Relaxed point defects in Rb4YSc3S8 (R-3m)

Each is one defect in a periodic cell, named by the atoms that it adds and removes. Nearby atoms may have rearranged, and its site needn't be the most stable one. Unless it was free, the lattice is the bulk crystal's, which may come from another functional.

Sc in place of one Rb atom (Rb15S32Sc13Y4, charge +2), loosely relaxed in r2SCAN:
64
Lattice="-7.8139 -4.5114 7.6062 0 9.0227 7.6062 -7.8139 4.5114 -7.6062" pbc="T T T"
S -9.657 3.444 -5.334
S -5.967 3.446 -5.334
S -7.813 6.644 -5.332
Y -11.614 2.32 -3.845
Y -4.016 2.318 -3.843
Y -7.813 8.903 -3.842
S -7.814 4.511 -2.467
Rb -11.641 0.01 0.044
Rb -7.815 0.015 0.01
Rb -3.986 0.01 0.044
Rb -13.624 3.447 0.044
Rb -9.74 3.399 0.008
Rb -5.886 3.399 0.009
Rb -2.001 3.447 0.044
Rb -7.813 6.736 0.009
Rb -11.708 6.76 0.01
Rb -3.92 6.76 0.01
Rb -9.798 10.075 0.043
Rb -5.83 10.078 0.045
S -9.707 -1.12 2.437
S -5.922 -1.121 2.435
S -7.813 2.172 2.418
S -11.703 2.266 2.436
S -3.923 2.266 2.435
S -13.637 5.69 2.434
S -9.839 5.681 2.417
S -5.787 5.682 2.418
S -1.99 5.689 2.433
S -11.745 8.967 2.436
S -7.814 9.003 2.436
S -3.883 8.966 2.436
Sc -7.814 -2.149 3.742
Sc -13.581 7.841 3.743
Sc -2.047 7.84 3.742
Sc -13.684 1.125 3.768
Sc -1.944 1.123 3.767
Sc -9.769 1.157 3.834
Sc -5.857 1.155 3.833
Sc -11.697 4.496 3.832
Y -7.814 4.512 3.817
Sc -3.929 4.496 3.832
Sc -9.742 7.883 3.833
Sc -5.885 7.885 3.833
Sc -7.812 11.29 3.766
S -7.813 -0.013 5.21
S -11.746 0.067 5.207
S -3.881 0.068 5.208
S -13.629 3.329 5.207
S -9.833 3.346 5.248
S -5.794 3.344 5.247
S -1.998 3.327 5.207
S -11.732 6.771 5.21
S -7.814 6.844 5.247
S -3.895 6.772 5.21
S -9.698 10.138 5.206
S -5.929 10.137 5.21
Rb -7.814 2.273 7.623
Rb -9.753 5.632 7.623
Rb -5.875 5.631 7.622
S -7.813 4.512 10.121
S -7.815 2.422 13.002
S -9.623 5.553 13.003
S -6.002 5.555 13.004
Sc -7.812 4.511 14.17

Sc in place of one Rb atom (Rb15S32Sc13Y4, charge +1, atomic moments summing to 0.7 μB), loosely relaxed in r2SCAN:
64
Lattice="-7.8139 -4.5114 7.6062 0 9.0227 7.6062 -7.8139 4.5114 -7.6062" pbc="T T T"
S -9.673 3.442 -5.289
S -5.953 3.443 -5.288
S -7.813 6.654 -5.305
Y -11.663 2.303 -3.818
Sc -7.813 2.27 -3.828
Y -3.965 2.301 -3.817
Y -7.813 8.93 -3.834
S -7.814 4.517 -2.444
Rb -7.814 0.008 0.019
Rb -13.629 3.422 0.041
Rb -9.746 3.383 0.01
Rb -5.881 3.384 0.01
Rb -1.998 3.421 0.042
Rb -7.813 6.747 0.013
Rb -11.705 6.766 0.009
Rb -3.923 6.766 0.009
Rb -9.765 10.134 0.038
Rb -5.862 10.135 0.039
Rb -11.665 0.001 0.052
Rb -3.961 0.001 0.051
S -9.697 -1.102 2.429
S -5.93 -1.102 2.427
S -7.813 2.175 2.417
S -11.706 2.264 2.44
S -3.922 2.265 2.44
S -13.627 5.685 2.422
S -9.835 5.675 2.413
S -5.792 5.675 2.414
S -2 5.685 2.421
S -11.728 8.967 2.415
S -7.814 9.007 2.431
S -3.898 8.966 2.414
Sc -13.584 7.854 3.745
Sc -2.044 7.854 3.745
Sc -7.814 -2.236 3.823
Sc -13.68 1.112 3.775
Sc -9.761 1.13 3.827
Sc -5.865 1.129 3.827
Sc -1.948 1.112 3.774
Sc -11.699 4.495 3.833
Y -7.814 4.507 3.821
Sc -3.928 4.496 3.833
Sc -9.744 7.892 3.833
Sc -5.883 7.893 3.833
S -7.814 -0.016 5.228
S -11.738 0.071 5.223
S -3.888 0.072 5.223
S -13.631 3.339 5.214
S -9.833 3.346 5.249
S -5.794 3.346 5.248
S -1.997 3.338 5.214
S -11.725 6.767 5.205
S -7.813 6.841 5.244
S -3.903 6.767 5.205
S -9.696 10.127 5.212
S -5.932 10.126 5.213
Rb -7.813 2.267 7.619
Rb -9.756 5.644 7.631
Rb -5.872 5.644 7.63
S -7.813 4.505 10.091
S -7.814 2.4 12.934
S -9.729 5.572 12.946
S -5.899 5.572 12.946
Sc -7.813 4.553 14.079

One Rb vacancy (Rb31S64Sc24Y8, charge -1), relaxed in r2SCAN:
127
Lattice="-7.8139 -13.5341 0 -15.6278 0 0 -7.8139 -4.5114 -15.2125" pbc="T T T"
Rb -29.219 -14.817 -15.21
Rb -25.48 -14.818 -15.21
Rb -21.507 -14.672 -15.2
Rb -17.564 -14.672 -15.2
Rb -19.535 -11.254 -15.201
S -11.72 -9.1 -12.858
S -23.449 -15.87 -12.812
S -15.62 -15.87 -12.812
S -19.534 -15.786 -12.791
S -25.46 -12.387 -12.837
S -21.424 -12.367 -12.823
S -17.645 -12.367 -12.823
S -13.609 -12.387 -12.837
S -19.534 -9.082 -12.814
S -23.427 -9.011 -12.808
S -15.641 -9.011 -12.808
S -21.548 -5.591 -12.757
S -17.521 -5.591 -12.758
S -13.754 -5.594 -12.839
S -9.688 -5.594 -12.839
S -27.349 -15.804 -12.725
Sc -27.349 -13.551 -11.402
Y -23.445 -13.536 -11.412
Sc -19.535 -13.531 -11.409
Y -15.624 -13.536 -11.411
Sc -25.395 -10.149 -11.431
Sc -21.489 -10.141 -11.412
Sc -17.581 -10.141 -11.412
Sc -13.674 -10.149 -11.431
Sc -23.428 -6.758 -11.403
Y -19.534 -6.755 -11.389
Sc -15.642 -6.757 -11.402
Y -11.721 -6.772 -11.436
Sc -21.477 -3.391 -11.387
Sc -17.593 -3.391 -11.387
Sc -13.681 -3.384 -11.411
Sc -9.762 -3.385 -11.41
S -25.451 -14.685 -9.971
S -21.424 -14.696 -9.994
S -17.646 -14.696 -9.994
S -13.619 -14.686 -9.97
S -19.535 -11.275 -10.026
S -11.721 -11.267 -10.039
S -23.452 -11.199 -10.005
S -15.619 -11.199 -10.004
S -21.555 -7.942 -9.975
S -17.516 -7.943 -9.974
S -13.729 -7.936 -10.006
S -9.713 -7.936 -10.006
S -15.61 -4.511 -10.001
S -11.722 -4.453 -10.007
S -7.833 -4.511 -10.001
S -19.535 -4.442 -9.948
Rb -11.72 -15.775 -7.592
Rb -21.499 -12.399 -7.62
Rb -17.571 -12.4 -7.621
Rb -13.663 -12.388 -7.608
Rb -9.779 -12.387 -7.608
Rb -19.535 -9.023 -7.607
Rb -15.607 -9.022 -7.607
Rb -11.721 -9.023 -7.607
Rb -7.835 -9.023 -7.607
Rb -13.663 -5.659 -7.606
Rb -9.778 -5.658 -7.606
Rb -17.571 -5.646 -7.593
Rb -5.871 -5.646 -7.593
Rb -15.628 -2.256 -7.607
Rb -11.721 -2.27 -7.622
Rb -7.814 -2.256 -7.607
S -19.535 -13.604 -5.266
S -11.72 -13.592 -5.206
S -23.46 -13.535 -5.212
S -15.609 -13.534 -5.212
S -21.554 -10.103 -5.238
S -17.515 -10.104 -5.239
S -13.729 -10.11 -5.207
S -9.713 -10.11 -5.207
S -19.534 -6.771 -5.187
S -15.618 -6.847 -5.208
S -11.721 -6.778 -5.175
S -7.823 -6.847 -5.209
S -13.618 -3.36 -5.243
S -9.823 -3.36 -5.243
S -17.645 -3.35 -5.219
S -5.796 -3.35 -5.219
Sc -21.476 -14.655 -3.826
Sc -17.593 -14.655 -3.826
Sc -23.428 -11.288 -3.811
Y -19.535 -11.291 -3.824
Sc -15.642 -11.288 -3.811
Y -11.721 -11.273 -3.777
Sc -21.489 -7.905 -3.801
Sc -17.581 -7.905 -3.801
Sc -13.674 -7.897 -3.783
Sc -9.768 -7.896 -3.783
Sc -19.535 -4.514 -3.804
Y -15.624 -4.509 -3.802
Sc -11.721 -4.495 -3.811
Y -7.818 -4.509 -3.802
Sc -17.575 -1.127 -3.803
Sc -5.867 -1.127 -3.803
S -21.548 -12.455 -2.457
S -17.521 -12.455 -2.456
S -11.721 -2.242 -2.488
S -13.754 -12.451 -2.375
S -9.688 -12.452 -2.375
S -19.536 -8.963 -2.399
S -15.642 -9.035 -2.405
S -7.801 -9.035 -2.406
S -11.721 -8.946 -2.355
S -17.645 -5.678 -2.39
S -13.609 -5.659 -2.376
S -9.833 -5.659 -2.376
S -5.797 -5.678 -2.391
S -3.908 -2.259 -2.422
S -15.621 -2.176 -2.401
S -7.822 -2.176 -2.401
Rb -19.535 -6.791 -0.013
Rb -15.628 -6.767 0
Rb -7.814 -6.767 0
Rb -17.563 -3.374 -0.013
Rb -5.878 -3.374 -0.013
Rb -13.59 -3.227 -0.004
Rb -9.851 -3.228 -0.004
Rb -15.471 0 0
Rb -7.971 0 0
Rb -3.907 0 -0.001
